Relaxed crystal structures

Ti3MoGe4Sb4 (C2/m), relaxed in r2SCAN:
{"group": "C2/m", "cell": {"a": 10.446, "b": 10.444, "c": 8.159, "beta": 90}, "sites": [["Mo", "4i", 0.1241, 0, 0.2437], ["Ti", "4i", 0.6249, 0, 0.2439], ["Ti", "8j", 0.3753, 0.2503, 0.247], ["Ge", "8j", 0.2503, 0.125, -0.0004], ["Ge", "4g", 0, 0.1259, 0], ["Ge", "4g", 0, 0.3755, 0], ["Sb", "4i", 0.1238, 0, 0.6141], ["Sb", "4i", 0.6265, 0, 0.6156], ["Sb", "8j", 0.3749, 0.2517, 0.6163]]}

TiGeBi (P4/nmm), relaxed in r2SCAN:
{"group": "P4/nmm", "origin": 2, "cell": {"a": 3.79, "c": 8.385}, "sites": [["Ti", "2c", 0.25, 0.25, 0.2377], ["Ge", "2a", 0.75, 0.25, 0], ["Bi", "2c", 0.25, 0.25, 0.6232]]}

Ti4Ge4BiSb3 (P4/nmm), relaxed in r2SCAN:
{"group": "P4/nmm", "origin": 2, "cell": {"a": 3.722, "c": 33.146}, "sites": [["Bi", "2c", 0.25, 0.25, 0.0312], ["Ti", "2c", 0.25, 0.25, 0.9325], ["Ti", "2c", 0.25, 0.25, 0.1893], ["Ti", "2c", 0.25, 0.25, 0.6854], ["Ti", "2c", 0.25, 0.25, 0.4373], ["Ge", "4f", 0.75, 0.25, 0.1279], ["Ge", "4f", 0.75, 0.25, 0.376], ["Sb", "2c", 0.25, 0.25, 0.777], ["Sb", "2c", 0.25, 0.25, 0.2808], ["Sb", "2c", 0.25, 0.25, 0.5289]]}

Ti3Ge3Sb2As (P4/nmm), relaxed in r2SCAN:
{"group": "P4/nmm", "origin": 2, "cell": {"a": 3.651, "c": 24.398}, "sites": [["As", "2c", 0.25, 0.25, 0.0386], ["Ti", "2c", 0.25, 0.25, 0.926], ["Ti", "2c", 0.25, 0.25, 0.2437], ["Ti", "2c", 0.25, 0.25, 0.5837], ["Ge", "4f", 0.75, 0.25, 0.1605], ["Ge", "2b", 0.75, 0.25, 0.5], ["Sb", "2c", 0.25, 0.25, 0.7088], ["Sb", "2c", 0.25, 0.25, 0.3691]]}

HfTi3Ge4Sb4 (Pmma), relaxed in r2SCAN:
{"group": "Pmma", "cell": {"a": 5.276, "b": 5.273, "c": 16.677}, "sites": [["Hf", "2e", 0.25, 0, 0.8724], ["Ti", "2f", 0.25, 0.5, 0.1284], ["Ti", "2e", 0.25, 0, 0.3755], ["Ti", "2f", 0.25, 0.5, 0.6245], ["Ge", "8l", 0.0023, 0.2524, 0.254], ["Sb", "2e", 0.25, 0, 0.059], ["Sb", "2f", 0.25, 0.5, 0.944], ["Sb", "2e", 0.25, 0, 0.5576], ["Sb", "2f", 0.25, 0.5, 0.4432]]}
